Relaxed structures: P42/mnm SnO2(101) on Pmn21 Te2SO7(110)

2 cells of SnO2(101) on 1 of Te2SO7(110), with [010] along [001]; the film is strained by −2.1% and −3.2% in the plane and +2.2% along its normal. The learned potential PET-MAD placed the film on the substrate, for up to three pairs of terminations. DFT then relaxed up to 6 Å on each side of the interface, with the rest of the substrate held and the rest of the film rigid, and the same atoms of each slab alone.

The strained slab of P42/mnm SnO2(101) alone (56 O and 28 Sn atoms), relaxed in r2SCAN+rVV10:
84
Lattice="4.5979 0 0 0 11.2205 0 0 0 32" pbc="T T F"
O 0.331 2.662 6.989
O 1.017 5.467 6.989
O 0.331 8.272 6.989
O 1.016 11.078 6.99
Sn 1.657 1.482 7.891
Sn 4.289 4.287 7.891
Sn 1.657 7.092 7.891
Sn 4.289 9.897 7.891
O 3.254 0.36 8.632
O 2.691 3.166 8.632
O 3.253 5.97 8.632
O 2.691 8.776 8.632
O 0.932 1.648 9.784
O 0.416 4.452 9.784
O 0.932 7.258 9.784
O 0.416 10.063 9.784
Sn 4.095 0.481 10.566
Sn 1.85 3.287 10.566
Sn 4.095 6.092 10.566
Sn 1.85 8.897 10.566
O 3.205 2.09 11.429
O 2.741 4.895 11.429
O 3.205 7.7 11.429
O 2.741 10.506 11.429
O 0.462 0.622 12.417
O 0.884 3.427 12.416
O 0.462 6.232 12.417
O 0.884 9.038 12.416
Sn 4.122 2.213 13.284
Sn 1.823 5.018 13.284
Sn 4.122 7.823 13.284
Sn 1.823 10.628 13.284
O 2.76 1.001 14.15
O 3.183 3.806 14.152
O 2.76 6.611 14.15
O 3.183 9.416 14.152
O 0.462 2.376 15.133
O 0.884 5.181 15.133
O 0.462 7.986 15.133
O 0.884 10.792 15.133
Sn 1.823 1.161 16
Sn 4.122 3.967 16.001
Sn 1.823 6.772 16
Sn 4.122 9.577 16.001
O 2.76 2.755 16.867
O 3.183 5.559 16.868
O 2.76 8.365 16.867
O 3.183 11.17 16.868
O 0.884 1.325 17.849
O 0.462 4.13 17.85
O 0.884 6.935 17.849
O 0.462 9.74 17.85
Sn 4.122 0.111 18.718
Sn 1.823 2.916 18.717
Sn 4.122 5.721 18.718
Sn 1.823 8.526 18.717
O 3.183 1.703 19.585
O 2.76 4.509 19.584
O 3.183 7.314 19.585
O 2.76 10.119 19.584
O 0.441 0.237 20.569
O 0.904 3.043 20.568
O 0.441 5.847 20.569
O 0.904 8.654 20.568
Sn 4.15 1.843 21.438
Sn 1.795 4.648 21.438
Sn 4.15 7.454 21.438
Sn 1.795 10.258 21.438
O 2.714 0.676 22.213
O 3.23 3.48 22.215
O 2.714 6.286 22.213
O 3.23 9.09 22.215
O 0.394 1.969 23.37
O 0.952 4.777 23.368
O 0.394 7.579 23.37
O 0.952 10.387 23.368
Sn 1.993 0.847 24.114
Sn 3.954 3.652 24.115
Sn 1.993 6.458 24.114
Sn 3.954 9.262 24.115
O 2.618 2.48 25.018
O 3.324 5.283 25.021
O 2.618 8.09 25.018
O 3.324 10.893 25.021
